Relaxed crystal structures

GdFe5Si3 (P4/mmm), relaxed in r2SCAN:
{"group": "P4/mmm", "cell": {"a": 3.871, "c": 8.287}, "sites": [["Gd", "1a", 0, 0, 0], ["Fe", "1d", 0.5, 0.5, 0.5], ["Fe", "4i", 0, 0.5, 0.3132], ["Si", "1b", 0, 0, 0.5], ["Si", "2h", 0.5, 0.5, 0.1478]]}

YFe5Si3 (P4/mmm), relaxed in r2SCAN:
{"group": "P4/mmm", "cell": {"a": 3.832, "c": 8.389}, "sites": [["Y", "1a", 0, 0, 0], ["Fe", "1d", 0.5, 0.5, 0.5], ["Fe", "4i", 0, 0.5, 0.3113], ["Si", "1b", 0, 0, 0.5], ["Si", "2h", 0.5, 0.5, 0.1448]]}
